Relaxed structures: amorphous SiO2/HfO2 with an oxide layer of 75% Ce and 25% Y

Each slab has the added oxide between SiO2 below and HfO2 above. Learned potentials melted, quenched and relaxed it. DFT then relaxed only its middle, for up to 12 steps.

A slab (Ce6Hf24O111Si24Y2), relaxed in r2SCAN:
167
Lattice="10.5 0 0 0 10.5 0 0 0 30" pbc="T T F"
O 2.996 5.014 5.349
O 5.246 6.572 5.69
O 5.366 3.873 5.75
Si 4.455 5.193 6.052
O 0.257 4.085 6.314
O 7.318 8.254 6.285
Si 1.819 4.564 6.417
O 7.016 1.911 6.489
O 10.146 8.079 6.639
Si 5.887 7.631 6.775
O 3.101 0.407 6.87
O 2.465 3.141 6.938
Si 5.922 2.995 7.01
O 4.772 8.794 7.028
O 1.563 6.036 7.08
Si 8.675 8.676 7.122
O 8.685 10.321 7.171
Si 8.118 1.306 7.523
Si 0.922 7.451 7.519
O 2.119 8.527 7.457
Si 3.167 1.871 7.618
O 9.255 2.443 7.634
Si 3.418 9.474 7.603
O 4.248 5.209 7.71
O 4.739 2.2 7.766
Si 10.026 3.853 7.767
O 6.521 4.073 8.101
O 6.17 6.789 8.148
O 9.201 5.213 8.168
O 8.483 7.932 8.548
Si 5.619 5.339 8.62
O 7.323 1.287 8.938
O 0.644 3.569 8.921
O 0.328 7.123 9.013
O 2.486 1.594 9.074
Si 9.276 6.598 9.066
O 3.622 9.763 9.206
Si 3.139 0.549 10.125
O 5.222 5.418 10.156
Si 7.85 1.047 10.445
O 8.843 6.198 10.529
Si 0.938 3.285 10.563
O 2.321 4.119 10.745
O 8.761 10.275 10.761
O 8.546 2.43 10.898
O 4.231 1.409 10.953
O 1.115 1.791 11.16
O 2.376 10.173 11.306
Ce 3.462 5.7 11.362
O 2.105 7.514 11.515
O 4.521 8.545 11.47
O 6.641 0.839 11.55
O 7.033 7.786 11.623
O 10.35 3.912 11.71
Si 8.149 6.602 11.902
Si 5.395 1.781 11.993
O 5.75 3.37 12.015
Si 2.989 8.789 11.971
Si 9.256 2.835 12.305
O 7.295 5.395 12.417
Si 5.639 7.918 12.494
O 0.108 9.362 12.849
Ce 8.451 9.584 12.814
Hf 1.125 0.613 12.926
O 9.185 7.233 12.943
O 4.95 6.532 12.982
O 9.853 1.563 13.123
Si 6.709 4.112 13.15
O 8.094 3.273 13.386
O 2.573 5.628 13.414
Y 0.877 7.332 13.515
O 2.831 9.003 13.55
O 5.126 1.498 13.557
O 6.062 8.934 13.646
O 2.661 1.452 13.796
O 5.868 4.454 14.467
O 8.092 0.075 14.586
Si 3.938 1.955 14.614
Hf 4.054 5.462 14.746
O 0.736 0.225 15.031
O 3.479 3.429 15.113
Y 4.66 9.495 15.275
O 1.083 7.618 15.626
O 4.331 7.255 15.669
O 4.458 1.179 15.92
O 10.272 2.974 15.908
O 9.537 6.025 15.854
Ce 9.219 1.1 15.972
O 2.607 5.392 16.293
O 2.748 9.431 16.549
Si 1.44 10.412 16.486
O 8.309 8.574 16.694
O 7.618 2.453 16.789
Hf 1.923 3.4 16.768
Hf 2.683 7.319 16.904
Ce 8.945 4.469 16.971
Hf 10.081 7.692 17.02
O 5.966 9.753 16.979
O 1.744 1.37 17.142
O 0.15 9.772 17.265
Si 7.277 9.237 17.713
Ce 5.682 1.716 17.933
O 0.511 4.153 18.03
O 3.33 3.358 18.098
O 7.973 0.103 18.337
O 9.11 6.552 18.368
O 1.222 7.314 18.356
O 4.35 0.484 18.71
O 3.813 7.227 18.682
O 6.943 8.246 19.016
O 5.567 3.804 19.212
O 8.642 3.874 19.159
Hf 3.465 3.835 20.034
Hf 0.19 3.903 19.977
Hf 5.356 7.31 19.992
Ce 2.69 0.495 20.07
O 1.731 2.583 20.103
Hf 2.32 7.214 20.14
O 6.966 1.793 20.212
O 1.79 5.225 20.199
Hf 8.577 7.143 20.154
Hf 8.484 0.537 20.267
O 1.751 9.123 20.319
Hf 7.12 3.83 20.383
O 6.934 5.977 20.407
O 9.177 9.075 20.639
O 9.725 1.994 20.691
O 4.246 5.737 20.736
O 4.183 2.106 20.796
O 9.729 5.616 20.804
O 4.446 8.847 20.753
O 3.003 0.339 22.366
O 8.254 0.339 22.355
O 3.004 3.817 22.364
O 8.255 3.816 22.356
O 3.017 7.327 22.361
O 8.268 7.327 22.351
O 5.543 7.326 22.549
O 0.284 0.329 22.561
O 5.532 0.329 22.56
O 0.285 3.822 22.562
O 5.533 3.822 22.56
O 0.295 7.326 22.552
Hf 9.668 2.075 22.845
Hf 4.428 5.575 22.843
Hf 9.681 5.574 22.838
Hf 4.428 9.077 22.844
Hf 9.68 9.076 22.836
Hf 4.416 2.076 22.852
Hf 7.011 0.328 23.944
Hf 7.011 3.822 23.944
Hf 1.766 7.324 23.945
Hf 7.018 7.325 23.936
Hf 1.758 0.327 23.952
Hf 1.76 3.822 23.951
O 3.054 2.078 24.333
O 8.305 2.077 24.324
O 3.062 5.575 24.315
O 8.312 5.574 24.307
O 3.062 9.078 24.317
O 8.313 9.079 24.305
O 0.61 2.075 24.375
O 5.863 2.077 24.373
O 0.621 5.578 24.369
O 5.873 5.58 24.365
O 0.62 9.072 24.368
O 5.874 9.073 24.366

A slab (Ce6Hf24O111Si24Y2), relaxed in r2SCAN:
167
Lattice="10.5 0 0 0 10.5 0 0 0 30" pbc="T T F"
O 10.183 8.895 5.462
O 0.717 1.18 5.685
O 9.416 6.224 5.733
O 10.373 3.712 5.81
O 7.665 4.291 6.082
O 4.187 0.811 6.179
O 5.076 3.48 6.224
Si 9.2 7.764 6.228
Si 0.645 10.102 6.157
O 7.568 8.087 6.281
O 2.205 9.547 6.312
O 2.51 2.918 6.361
Si 9.216 4.729 6.386
Si 0.905 2.618 6.487
O 4.89 8.663 6.634
Si 3.995 2.358 6.753
Si 6.223 4.49 6.83
O 5.842 6.102 6.792
Si 3.746 9.859 6.853
Si 6.169 7.696 7.09
O 10.27 10.38 7.49
O 9.73 7.758 7.762
O 9.373 4.705 8.017
O 0.59 2.769 8.107
O 4.166 2.169 8.374
O 6.368 3.982 8.358
Si 9.988 9.17 8.504
O 3.679 10.112 8.473
O 6.127 0.39 8.655
O 6.428 7.874 8.714
Si 10.389 3.931 9.029
Si 4.596 0.791 9.136
O 0.977 9.071 9.124
O 8.571 9.499 9.181
Si 7.476 0.129 9.559
O 8.379 1.469 9.601
O 1.023 4.835 9.726
Si 6.193 4.324 9.877
O 7.007 5.683 10.076
Si 6.425 7.183 10.181
O 9.491 3.587 10.301
O 4.66 4.46 10.35
O 4.837 7.092 10.551
O 4.531 1.044 10.714
Si 8.37 2.583 10.745
Si 0.969 8.633 10.771
O 6.854 3.206 10.851
O 0.527 7.087 10.917
O 6.914 10.461 11.068
Si 1.096 5.578 11.191
Si 4.21 5.754 11.209
O 2.674 5.871 11.391
O 7.259 7.722 11.45
O 2.401 9.004 11.439
O 10.329 9.408 11.653
Si 5.556 0.422 11.824
O 8.604 2.297 12.294
O 4.862 9.545 12.316
O 0.597 4.808 12.484
O 4.898 5.571 12.687
Si 3.308 9.225 12.752
Si 7.541 7.13 12.977
O 5.815 1.337 13.108
O 7.654 5.531 13.193
Si 9.763 9.259 13.201
O 8.73 0.001 13.428
O 8.882 7.91 13.434
Si 9.165 1.542 13.636
Ce 6.65 3.553 13.591
O 3.554 7.817 13.553
Si 4.755 6.747 13.849
O 6.164 7.597 13.822
O 2.989 10.411 13.784
O 0.224 1.796 13.876
O 0.431 9.435 14.275
Y 0.95 3.984 14.503
O 8.205 2.257 14.737
Ce 5.454 10.076 14.984
O 4.334 5.956 15.141
Hf 1.476 0.39 15.235
O 5.67 3.472 15.217
O 1.236 5.985 15.624
O 2.116 2.492 15.685
O 7.248 10.068 16.028
O 7.622 7.086 16.195
O 4.544 0.905 16.3
O 10.172 3.797 16.29
O 2.373 9.548 16.441
O 0.111 1.013 16.634
O 4.982 8.76 16.646
Ce 2.906 6.586 16.65
Ce 9.199 5.834 16.884
Ce 8.355 1.413 17.017
Ce 4.363 3.196 17.139
Hf 7.231 8.494 17.513
Hf 0.946 2.742 17.556
O 2.244 4.428 17.646
O 4.652 5.249 17.645
Hf 3.743 10.154 17.765
O 6.565 1.981 17.976
O 2.701 1.53 18.116
O 7.776 4.588 18.058
O 8.956 7.53 18.247
O 8.548 10.1 18.284
O 9.606 2.346 18.679
O 2.404 6.965 18.779
O 10.117 5.293 18.886
O 6.195 7.502 19
O 5.569 10.153 18.956
O 4.556 3.16 19.283
O 2.507 9.877 19.372
Y 5.851 5.27 19.538
Hf 8.757 3.922 19.635
O 1.464 3.153 19.73
Hf 2.261 5.011 19.683
Hf 5.934 1.741 19.975
Hf 9.494 7.007 20.148
Hf 9.306 10.161 20.144
Hf 2.337 1.349 20.181
O 0.226 8.65 20.237
O 7.018 3.369 20.346
Hf 2.263 8.136 20.412
Hf 5.999 8.872 20.468
O 3.922 5.552 20.648
O 7.956 5.735 20.65
O 8.107 8.566 20.559
O 7.51 0.549 20.731
O 0.547 0.668 20.743
O 4.211 0.918 20.794
O 0.901 6.117 20.772
O 4.149 8.467 20.836
O 2.407 1.99 22.365
O 5.906 1.987 22.366
O 9.412 1.992 22.367
O 2.405 7.239 22.363
O 5.91 7.236 22.361
O 9.417 7.242 22.364
O 2.403 4.712 22.562
O 5.905 4.71 22.558
O 9.407 4.713 22.558
O 2.408 9.963 22.565
O 5.907 9.96 22.559
O 9.409 9.963 22.564
Hf 4.156 0.576 22.85
Hf 0.656 5.829 22.848
Hf 4.154 5.824 22.844
Hf 7.655 5.825 22.846
Hf 0.658 0.578 22.851
Hf 7.656 0.574 22.851
Hf 5.907 8.486 23.948
Hf 2.403 3.239 23.95
Hf 5.903 3.238 23.95
Hf 9.406 3.241 23.951
Hf 2.407 8.488 23.95
Hf 9.409 8.49 23.952
O 0.656 1.948 24.323
O 4.155 1.943 24.323
O 7.652 1.943 24.322
O 0.656 7.196 24.324
O 4.158 7.191 24.317
O 7.657 7.193 24.317
O 0.652 4.39 24.377
O 4.155 4.384 24.372
O 7.655 4.385 24.373
O 0.659 9.638 24.38
O 4.159 9.633 24.375
O 7.655 9.634 24.376

A slab (Ce6Hf24O111Si24Y2), relaxed in r2SCAN:
167
Lattice="10.5 0 0 0 10.5 0 0 0 29" pbc="T T F"
O 1.71 0.561 5.023
O 2.025 3.406 5.151
O 2.77 6.049 5.413
O 9.518 6.581 5.403
O 8.828 3.955 5.462
O 4.935 7.755 5.526
O 2.35 8.626 5.531
O 10.242 9.147 5.497
Si 1.447 2 5.744
O 10.325 1.927 5.867
Si 1.227 9.735 5.866
O 7.623 1.511 5.972
Si 3.375 7.465 5.981
Si 2.111 4.739 6.127
O 7.717 8.217 6.078
Si 8.882 2.516 6.239
Si 9.522 5.212 6.246
Si 9.323 7.994 6.185
Si 6.15 8.318 6.497
O 0.576 4.932 6.625
O 5.924 9.937 6.59
Si 6.875 0.625 7.138
O 2.175 1.933 7.201
O 3.033 4.495 7.422
O 1.116 10.161 7.456
O 8.635 5.38 7.613
O 3.365 7.484 7.607
O 9.944 7.774 7.691
O 8.842 2.826 7.837
O 5.944 7.46 7.877
O 8.086 10.448 7.983
O 5.98 1.523 8.13
Si 1.67 0.915 8.354
Si 8.258 4.146 8.588
Si 4.543 7.228 8.696
O 6.67 3.954 8.812
O 0.123 1.23 8.945
Si 3.433 4.526 8.96
Si 9.292 0.284 9.151
Si 5.755 2.666 9.264
O 4.208 3.171 9.263
O 4.413 5.775 9.344
Si 9.713 7.771 9.31
O 2.664 0.76 9.594
O 9.874 9.346 9.638
O 2.089 4.759 9.832
O 4.456 8.405 9.803
O 9.225 4.154 9.858
O 0.548 7.035 9.934
O 8.463 7.178 10.174
O 8.496 0.846 10.467
O 6.079 2.231 10.748
Si 1.328 5.859 10.733
O 6.588 9.572 10.997
Si 5.02 9.114 11.14
Si 2.753 0.72 11.242
Si 9.766 3.775 11.309
O 4.12 10.366 11.559
O 0.314 5.013 11.676
Si 7.833 10.47 11.658
O 0.058 2.496 11.811
O 2.257 6.658 11.772
O 1.523 10.299 11.802
O 2.783 2.127 12.002
O 8.437 4.045 12.228
Ce 7.468 7.375 12.199
O 5.2 7.94 12.25
O 8.793 9.23 12.154
O 5.638 5.22 12.573
Ce 0.813 8.544 12.599
Y 6.105 2.992 12.699
O 7.281 0.852 12.914
Hf 1.417 2.988 13.33
Ce 3.987 6.204 13.284
O 8.826 6.171 13.682
Si 8.825 4.525 13.784
O 2.585 8.261 13.787
O 2.963 4.188 14.023
O 10.244 3.92 14.215
O 7.288 8.249 14.208
O 7.414 3.893 14.335
O 10.328 8.589 14.426
O 5.047 1.907 14.496
O 1.989 1.933 14.865
Ce 6.608 0.341 15.081
O 4.254 6.728 15.343
Hf 3.591 2.869 15.561
Ce 8.85 7.623 15.554
O 7.394 2.132 15.945
O 5.388 4.196 15.929
Ce 2.87 8.212 15.912
Si 7.047 3.784 16
O 8.062 5.146 16.215
O 1.271 7.017 16.176
O 4.892 9.88 16.236
O 8.13 9.716 16.349
O 3.076 4.207 17.197
O 3.561 1.749 17.496
Hf 4.83 5.242 17.66
O 6.825 3.798 17.774
Y 1.303 5.477 17.759
O 9.589 6.942 17.772
O 9.814 1.67 17.866
O 6.482 6.543 17.948
O 3.371 6.774 17.875
Hf 4.673 0.151 18.041
O 10.004 4.321 18.013
Hf 8.534 0.219 18.072
O 6.539 0.934 18.079
O 2.652 9.656 18.151
Hf 8.295 5.266 18.273
O 10.438 9.675 18.273
Si 1.323 10.159 18.996
Hf 3.16 2.757 19.277
O 4.809 3.92 19.264
O 4.921 9.026 19.253
O 8.13 9.031 19.259
Hf 6.613 2.551 19.445
Hf 10.068 2.842 19.393
O 1.466 3.713 19.48
Hf 6.51 7.776 19.514
Hf 3.127 7.862 19.53
Hf 9.977 7.945 19.471
O 1.423 1.124 19.692
O 1.263 6.623 19.706
O 8.242 3.822 19.793
O 4.72 1.348 19.896
O 8.281 1.277 19.933
O 4.772 6.595 20.001
O 8.309 6.57 19.961
O 1.342 9.03 20.151
O 3.046 2.418 21.572
O 6.546 2.426 21.577
O 10.04 2.422 21.566
O 3.054 7.667 21.567
O 6.561 7.674 21.571
O 10.045 7.668 21.562
O 3.051 5.139 21.768
O 6.55 5.146 21.774
O 10.05 5.14 21.763
O 3.053 10.391 21.759
O 6.551 10.395 21.766
O 10.047 10.395 21.756
Hf 1.299 1.007 22.045
Hf 1.3 6.253 22.049
Hf 4.801 1.01 22.057
Hf 8.299 1.014 22.051
Hf 4.801 6.258 22.056
Hf 8.303 6.261 22.053
Hf 3.052 8.921 23.15
Hf 10.051 8.922 23.146
Hf 3.047 3.669 23.159
Hf 6.548 3.675 23.163
Hf 10.046 3.67 23.155
Hf 6.556 8.923 23.156
O 1.291 2.373 23.52
O 4.794 2.376 23.533
O 8.299 2.38 23.529
O 1.3 7.625 23.515
O 4.806 7.626 23.526
O 8.31 7.63 23.528
O 1.298 4.816 23.583
O 4.795 4.819 23.588
O 8.3 4.824 23.584
O 1.302 10.067 23.57
O 4.801 10.067 23.58
O 8.304 10.073 23.577

A slab (Ce6Hf24O111Si24Y2), relaxed in r2SCAN:
167
Lattice="10.5 0 0 0 10.5 0 0 0 30" pbc="T T F"
O 8.546 9.016 5.408
O 9.991 1.163 5.605
O 8.214 6.169 5.638
O 1.482 3.083 6.033
O 9.409 3.753 6.051
O 6.736 4.058 6.234
Si 7.879 7.685 6.172
Si 9.007 10.452 6.16
O 2.165 5.665 6.317
O 6.249 7.796 6.327
O 7.59 0.715 6.376
Si 10.462 2.546 6.394
Si 8.198 4.75 6.481
O 3.49 7.952 6.62
O 4.088 3.887 6.654
Si 2.477 4.132 6.801
O 5.176 10.099 6.843
Si 4.969 8.501 7.065
Si 2.273 7.023 7.215
Si 5.566 3.624 7.282
O 0.841 7.789 7.264
Si 6.334 0.602 7.395
O 9.816 9.944 7.485
O 5.664 2.043 7.595
O 8.616 7.689 7.609
O 10.492 2.224 7.977
Si 10.016 8.405 7.986
O 8.33 4.993 8.097
O 2.137 4.033 8.386
O 5.89 4.426 8.681
O 2.608 6.528 8.74
O 4.992 8.235 8.654
O 6.987 0.029 8.76
Si 7.31 4.896 9.362
Si 10.494 1.951 9.525
O 3.11 9.916 9.527
O 10.256 8.384 9.563
O 8.965 1.637 9.799
Si 2.225 3.594 9.919
Si 4.223 8.802 9.944
O 0.889 0.68 9.979
O 3.055 2.176 10.019
O 7.182 6.299 10.157
O 0.682 3.209 10.331
Si 6.811 10.201 10.324
Si 2.463 0.673 10.359
Si 2.571 6.469 10.364
O 7.654 3.725 10.492
O 2.789 4.884 10.737
O 7.695 8.913 10.652
O 3.736 7.539 10.818
O 5.284 9.718 10.816
Si 8.133 2.252 11.047
O 1.248 6.982 11.102
Si 10.494 8.036 11.144
O 6.967 1.059 11.191
Si 7.687 7.39 11.261
O 9.226 7.108 11.63
O 2.65 0.409 11.937
O 0.158 9.312 12.082
O 9.099 2.123 12.305
O 6.711 7.397 12.541
O 5.093 2.391 12.649
Ce 4.572 0.329 13.019
Y 0.104 0.758 13.042
Si 6.107 7.999 13.93
Si 5.672 2.987 14.037
O 4.508 7.931 13.96
O 6.462 9.643 14.046
O 7.261 3.424 14.053
O 1.694 1.776 14.343
O 4.668 4.024 14.709
O 3.511 10.246 14.737
O 9.213 10.442 14.671
O 5.611 1.52 14.871
O 9.913 2.68 14.886
Si 8.462 3.388 15.19
O 6.864 7.297 15.173
O 0.781 7.675 15.168
Si 0.995 2.812 15.329
O 1.33 4.412 15.275
Hf 7.346 0.368 15.505
Y 3.06 8.061 15.63
O 8.804 4.845 15.743
Hf 9.927 8.98 15.934
O 7.836 2.289 16.244
Hf 0.1 5.877 16.23
Ce 3.524 4.71 16.445
Ce 3.873 0.979 16.485
O 4.628 6.359 16.471
O 9.203 7.247 16.662
O 8.014 9.531 16.783
O 1.548 2.464 16.881
O 1.976 6.361 17.019
O 0.682 9.835 17.09
Ce 7.048 6.684 17.174
O 3.311 9.584 17.195
O 5.997 0.524 17.302
O 4.797 3.057 17.323
O 10.473 5.215 18.168
O 5.783 8.2 18.165
Ce 6.717 2.703 18.315
O 7.739 4.573 18.5
O 3.076 1.076 18.696
Hf 1.854 9.643 18.731
Hf 7.151 9.702 18.698
O 8.164 1.027 18.77
O 2.647 4.371 18.812
O 2.941 7.814 18.887
O 8.121 7.923 18.854
Hf 1.593 2.532 18.976
Hf 1.519 6.285 19.145
O 0.521 8.198 19.329
O 0.639 0.682 19.515
O 5.256 5.757 19.601
O 10.437 3.033 19.919
O 5.253 2.678 20.072
Hf 9.115 4.623 20.064
Ce 4.612 7.8 20.066
O 5.621 10.058 20.065
Hf 9.362 1.211 20.329
Hf 4.064 4.385 20.32
Hf 4.205 0.922 20.393
Hf 9.348 7.783 20.373
O 0.047 6.049 20.544
O 2.915 9.8 20.704
O 8.449 9.754 20.674
O 2.741 2.636 20.775
O 8.097 2.826 20.756
O 2.863 6.081 20.794
O 8.045 6.217 20.847
O 4.035 0.967 22.426
O 9.287 0.969 22.434
O 4.033 4.471 22.427
O 9.284 4.472 22.434
O 4.035 7.969 22.426
O 9.286 7.968 22.433
O 1.507 0.974 22.625
O 6.759 0.976 22.625
O 1.505 4.473 22.622
O 6.758 4.475 22.626
O 1.508 7.973 22.624
O 6.76 7.975 22.627
Hf 2.621 2.724 22.91
Hf 7.873 2.725 22.917
Hf 2.622 6.223 22.91
Hf 7.874 6.224 22.919
Hf 2.623 9.723 22.911
Hf 7.874 9.725 22.918
Hf 0.039 0.973 24.017
Hf 5.286 0.972 24.011
Hf 0.039 4.473 24.017
Hf 5.286 4.473 24.011
Hf 0.038 7.973 24.016
Hf 5.286 7.973 24.012
O 1.184 2.724 24.438
O 3.991 2.722 24.381
O 6.432 2.724 24.439
O 9.243 2.725 24.39
O 1.186 6.222 24.437
O 3.993 6.225 24.382
O 6.433 6.223 24.439
O 9.244 6.225 24.393
O 1.185 9.724 24.437
O 3.993 9.721 24.384
O 6.433 9.726 24.438
O 9.245 9.721 24.391

A slab (Ce6Hf24O111Si24Y2), relaxed in r2SCAN:
167
Lattice="10.5 0 0 0 10.5 0 0 0 29" pbc="T T F"
O 1.194 2.421 5.002
O 9.444 0.815 5.361
O 3.773 2.955 5.427
O 1.853 4.984 5.384
O 1.628 7.661 5.48
O 5.391 8.342 5.636
Si 2.246 3.444 5.72
O 3.962 6.274 5.706
O 7.312 9.922 5.66
O 5.031 0.62 5.776
Si 0.433 1.247 5.824
O 1.341 10.381 5.78
O 9.752 8.802 5.95
Si 2.404 6.354 6.074
O 6.418 5.698 6.207
Si 0.856 8.887 6.218
Si 5.823 9.786 6.249
Si 8.786 10.09 6.213
Si 4.861 2.137 6.334
O 6.269 3.005 6.346
Si 5.295 6.881 6.349
Si 6.443 4.4 7.199
O 0.125 1.775 7.327
O 2.088 3.343 7.318
O 2.34 6.485 7.704
O 1.108 8.76 7.816
O 8.699 10.322 7.829
O 4.353 1.982 7.885
O 5.719 9.681 7.878
O 5.27 7.155 7.951
O 5.158 4.375 8.194
O 7.704 4.504 8.23
Si 0.986 2.712 8.307
Si 1.553 7.498 8.717
Si 5.941 8.342 8.807
Si 4.961 2.98 9.004
O 0.121 3.906 8.954
Si 9.119 0.365 9.266
O 6.456 2.453 9.337
O 0.35 6.546 9.26
O 8.907 1.978 9.389
Si 7.847 3.301 9.399
O 1.727 1.9 9.477
O 7.304 8.117 9.605
O 0.131 10.407 9.599
Si 0.599 5.115 9.982
O 2.4 7.864 10.008
O 4.835 8.753 9.971
Si 1.288 0.67 10.438
O 4.18 3.21 10.361
O 2.161 4.85 10.37
O 8.273 10.299 10.55
Si 3.431 8.847 10.743
O 8.148 3.87 10.845
O 2.637 10.301 10.761
Si 7.75 8.817 11.046
Si 3.243 4.129 11.332
O 10.335 5.161 11.395
O 0.657 1.157 11.831
O 8.714 7.792 11.815
Ce 8.764 2.155 12.149
O 4.229 5.108 12.205
O 6.597 9.053 12.153
O 3.687 8.457 12.296
O 2.775 3.075 12.459
O 6.86 2.211 12.578
O 4.544 0.977 12.792
Si 0.182 5.266 12.97
O 1.605 5.934 13.255
Y 2.311 1.121 13.386
O 0.077 3.66 13.412
Hf 5.085 9.658 13.368
Ce 5.046 3.06 13.491
O 8.884 0.555 13.598
Ce 7.698 6.924 13.559
O 9.555 6.008 13.85
O 6.982 4.738 13.866
Ce 3.53 6.525 13.936
O 5.55 7.521 14.233
O 3.338 10.018 14.544
Si 9.749 0.339 14.92
O 0.393 1.585 14.946
Si 10.436 3.192 14.987
O 0.01 9.41 15.017
O 3.433 2.138 15.064
O 3.909 4.776 15.143
O 8.829 3.137 15.167
Si 7.363 3.894 15.222
O 5.841 10.073 15.174
O 6.234 2.721 15.312
O 7.925 7.81 15.668
O 0.887 4.072 15.902
Hf 4.299 0.543 16.014
O 3.46 7.425 16.063
O 8.908 0.281 16.321
O 7.405 4.928 16.427
Y 5.82 7.926 16.463
Hf 9.493 8.602 16.602
Ce 2.856 3.93 16.869
O 3.164 9.918 17.221
O 0.286 7.217 17.289
Hf 2.248 7.969 17.521
O 3.774 1.957 17.619
O 5.809 9.874 17.744
Ce 7.525 0.973 18.05
O 1.17 2.42 18.029
O 5.655 6.173 17.967
O 0.805 9.69 17.976
O 6.252 2.729 18.09
Hf 2.19 0.754 18.43
O 8.746 3.165 18.427
Hf 7.328 4.699 18.394
O 2.296 6.063 18.366
O 8.628 9.069 18.362
O 8.822 5.879 18.893
O 3.761 4.178 19.043
O 3.582 8.083 19.089
Hf 0.225 6.13 19.215
Hf 4.831 2.536 19.493
Hf 10.276 2.593 19.503
Hf 4.452 6.152 19.498
O 8.988 0.891 19.585
Hf 4.957 9.548 19.582
Hf 10.067 9.646 19.597
O 3.626 0.725 19.806
O 6.183 0.816 19.983
O 0.681 4.336 20.015
O 6.079 4.422 20.047
O 0.665 7.899 20.021
O 0.903 0.791 20.055
O 5.905 7.85 20.087
O 4.875 2.604 21.677
O 10.125 2.605 21.675
O 4.873 6.107 21.675
O 10.123 6.107 21.674
O 4.873 9.604 21.674
O 10.124 9.607 21.673
O 2.153 2.598 21.871
O 7.402 2.599 21.872
O 2.152 6.097 21.87
O 7.403 6.097 21.873
O 2.152 9.598 21.871
O 7.402 9.598 21.87
Hf 1.039 0.848 22.16
Hf 6.289 0.847 22.159
Hf 1.04 4.348 22.159
Hf 6.29 4.349 22.16
Hf 1.04 7.848 22.157
Hf 6.289 7.848 22.159
Hf 3.625 2.597 23.261
Hf 8.876 2.599 23.261
Hf 3.624 6.097 23.26
Hf 8.876 6.098 23.259
Hf 3.625 9.597 23.259
Hf 8.875 9.598 23.259
O 4.921 0.85 23.631
O 10.171 0.853 23.633
O 4.92 4.352 23.632
O 10.171 4.353 23.629
O 4.92 7.853 23.632
O 10.171 7.853 23.63
O 2.48 0.847 23.685
O 7.73 0.848 23.683
O 2.479 4.347 23.685
O 7.73 4.348 23.688
O 2.48 7.847 23.683
O 7.731 7.848 23.684
